Relaxed structures: P42/nmc ZrO2(100) on P-4m2 InGaSb2(100) [zincblende (110)]

3 cells of ZrO2(100) on 2 of InGaSb2(100), with [011] along [001]; the film is strained by +1.8% and −0.5% in the plane and −0.6% along its normal. The learned potential PET-MAD placed the film on the substrate, for up to three pairs of terminations. DFT then relaxed up to 6 Å on each side of the interface, with the rest of the substrate held and the rest of the film rigid, and the same atoms of each slab alone.

The strained slab of P42/nmc ZrO2(100) alone (66 O and 33 Zr atoms), relaxed in r2SCAN+rVV10:
99
Lattice="0 6.3882 0 -8.8893 0 0 0 0 32" pbc="T T F"
O -6.164 0.614 6.989
O -1.813 0.73 7.034
O -3.2 2.743 6.989
O -7.739 2.859 7.034
O -0.237 4.873 6.989
O -4.776 4.988 7.034
Zr -4.031 0.758 7.303
Zr -1.068 2.887 7.303
Zr -6.995 5.016 7.303
Zr -6.974 1.773 8.571
Zr -4.011 3.902 8.571
Zr -1.048 6.032 8.571
O -0.348 1.812 8.835
O -4.798 1.86 8.829
O -6.275 3.941 8.835
O -1.835 3.989 8.829
O -7.761 6.119 8.829
O -3.312 6.071 8.836
O -1.424 0.141 10.602
O -7.35 2.271 10.602
O -4.387 4.4 10.602
Zr -3.782 0.474 10.744
Zr -0.819 2.603 10.744
Zr -6.745 4.733 10.744
O -5.819 0.154 10.755
O -2.856 2.283 10.754
O -8.782 4.413 10.755
Zr -6.757 1.439 12.427
O -4.677 1.678 12.427
O -0.223 1.675 12.428
Zr -3.794 3.569 12.427
O -6.149 3.804 12.428
O -1.714 3.807 12.427
Zr -0.831 5.698 12.427
O -7.64 5.937 12.427
O -3.186 5.934 12.428
O -5.848 0.177 14.214
O -1.408 0.183 14.214
Zr -3.769 0.413 14.216
O -7.334 2.313 14.214
O -2.885 2.307 14.214
Zr -0.806 2.543 14.216
O -8.811 4.436 14.214
O -4.371 4.442 14.214
Zr -6.733 4.672 14.216
Zr -6.757 1.439 16.001
O -4.677 1.678 16.001
O -0.223 1.675 16.001
Zr -3.794 3.569 16.001
O -6.149 3.804 16.001
O -1.714 3.807 16.001
Zr -0.831 5.698 16.001
O -7.64 5.937 16.001
O -3.186 5.934 16.001
O -5.848 0.177 17.788
O -1.408 0.183 17.788
Zr -3.769 0.413 17.79
O -7.334 2.313 17.788
O -2.885 2.307 17.788
Zr -0.806 2.543 17.79
O -8.811 4.436 17.788
O -4.371 4.442 17.788
Zr -6.733 4.672 17.79
Zr -6.757 1.439 19.575
O -4.677 1.678 19.575
O -0.223 1.675 19.575
Zr -3.794 3.569 19.575
O -6.149 3.804 19.575
O -1.714 3.807 19.575
Zr -0.831 5.698 19.575
O -7.64 5.937 19.575
O -3.186 5.934 19.575
O -5.81 0.148 21.242
O -2.847 2.277 21.242
O -8.774 4.407 21.242
Zr -3.776 0.475 21.252
Zr -0.813 2.604 21.252
Zr -6.739 4.734 21.252
O -1.423 0.129 21.403
O -7.349 2.258 21.403
O -4.386 4.388 21.403
O -0.362 1.829 23.165
O -4.809 1.879 23.191
O -6.289 3.959 23.165
O -1.845 4.008 23.191
O -7.772 6.138 23.191
O -3.326 6.088 23.165
Zr -6.977 1.779 23.442
Zr -4.014 3.908 23.442
Zr -1.051 6.037 23.442
Zr -4.032 0.765 24.706
Zr -1.069 2.895 24.706
Zr -6.995 5.024 24.706
O -6.156 0.607 25.029
O -1.811 0.725 24.985
O -3.193 2.737 25.029
O -7.737 2.854 24.985
O -0.23 4.866 25.029
O -4.774 4.983 24.985

The interface (10 Ga, 10 In, 66 O, 20 Sb and 33 Zr atoms), relaxed in r2SCAN+rVV10:
139
Lattice="0 6.3882 0 -8.8893 0 0 0 0 53.76" pbc="T T F"
Sb -4.447 1.559 6.512
Sb -0.003 1.559 6.512
Ga -6.67 2.757 7.372
Ga -2.225 2.757 7.372
In -8.887 0.079 8.944
In -4.442 0.079 8.944
Sb -6.668 4.736 9.105
Sb -2.223 4.736 9.105
Sb -4.445 1.708 11.272
Sb 0 1.708 11.272
Ga -6.667 3.194 11.272
Ga -2.222 3.194 11.272
In -4.445 0 13.495
In 0 0 13.495
Sb -6.667 4.681 13.495
Sb -2.222 4.681 13.495
Sb -4.445 1.708 15.717
Sb 0 1.708 15.717
Ga -6.667 3.194 15.717
Ga -2.222 3.194 15.717
In -4.445 0 17.939
In 0 0 17.939
Sb -6.667 4.681 17.939
Sb -2.222 4.681 17.939
Sb -4.445 1.708 20.162
Sb 0 1.708 20.162
Ga -6.667 3.194 20.162
Ga -2.222 3.194 20.162
Sb -6.627 4.721 22.33
Sb -2.273 4.74 22.312
In -0.002 6.373 22.403
In -4.451 0.112 22.49
Sb -0.051 1.81 24.545
Ga -6.66 3.174 24.468
Ga -2.269 3.289 24.503
Sb -4.439 1.716 24.84
Sb -6.84 4.622 26.637
In -8.885 0.049 26.678
Sb -2.098 4.473 26.841
In -4.415 5.956 26.822
O -8.769 0.473 28.834
O -3.988 0.064 29.003
O -6.651 1.879 29.258
Zr -7.456 3.756 29.441
O -5.281 3.987 29.395
Zr -1.762 6.303 29.406
O -2.393 1.997 29.493
Zr -4.558 2 29.648
O -0.549 4.361 29.558
Zr -7.691 0.79 30.744
O -7.006 5.14 30.875
O -2.574 5.113 30.924
Zr -4.648 5.192 30.915
Zr -1.566 3.179 30.991
O -0.884 0.665 31.099
O -8.272 2.767 31.143
O -5.347 0.82 31.174
O -3.892 3.028 31.268
O -7.945 0.233 32.836
O -0.632 4.487 32.799
O -5.22 4.69 32.798
O -2 2.306 32.865
Zr -7.417 4.248 32.913
Zr -1.48 6.377 32.947
O -3.517 0.206 32.987
Zr -4.471 2.005 32.973
O -6.45 2.461 33.085
O -5.353 0.856 34.658
O -0.899 0.859 34.659
Zr -7.433 1.095 34.659
O -8.316 2.985 34.658
O -3.862 2.988 34.659
Zr -1.506 3.224 34.659
O -6.825 5.118 34.659
O -2.39 5.115 34.658
Zr -4.47 5.353 34.659
O -8.01 0.221 36.446
O -3.561 0.227 36.445
Zr -4.445 2.12 36.447
O -6.524 2.357 36.445
O -2.084 2.35 36.446
Zr -7.408 4.25 36.447
O -5.047 4.48 36.446
O -0.598 4.486 36.445
Zr -1.482 6.379 36.447
O -5.353 0.856 38.232
O -0.899 0.859 38.233
Zr -7.433 1.095 38.233
O -8.316 2.985 38.232
O -3.862 2.988 38.233
Zr -1.506 3.224 38.233
O -6.825 5.118 38.233
O -2.39 5.115 38.232
Zr -4.47 5.353 38.233
O -8.01 0.221 40.02
O -3.561 0.227 40.019
Zr -4.445 2.12 40.021
O -6.524 2.357 40.019
O -2.084 2.35 40.02
Zr -7.408 4.25 40.021
O -5.047 4.48 40.02
O -0.598 4.486 40.019
Zr -1.482 6.379 40.021
O -5.353 0.856 41.806
O -0.899 0.859 41.807
Zr -7.433 1.095 41.807
O -8.316 2.985 41.806
O -3.862 2.988 41.807
Zr -1.506 3.224 41.807
O -6.825 5.118 41.807
O -2.39 5.115 41.806
Zr -4.47 5.353 41.807
O -3.523 0.257 43.474
Zr -4.452 2.059 43.483
O -6.486 2.386 43.474
Zr -7.415 4.188 43.483
O -0.56 4.515 43.474
Zr -1.489 6.318 43.483
O -8.025 0.276 43.635
O -2.099 2.405 43.635
O -5.062 4.535 43.635
O -5.484 0.655 45.422
O -1.038 0.705 45.396
O -8.447 2.785 45.422
O -4.002 2.834 45.396
O -2.521 4.914 45.422
O -6.965 4.963 45.396
Zr -7.653 0.755 45.674
Zr -1.727 2.885 45.674
Zr -4.69 5.014 45.674
Zr -4.708 1.768 46.937
Zr -7.671 3.898 46.937
Zr -1.745 6.027 46.937
O -2.487 1.809 47.217
O -5.45 3.939 47.217
O -8.413 6.068 47.217
O -6.832 1.927 47.26
O -0.906 4.056 47.26
O -3.869 6.186 47.26
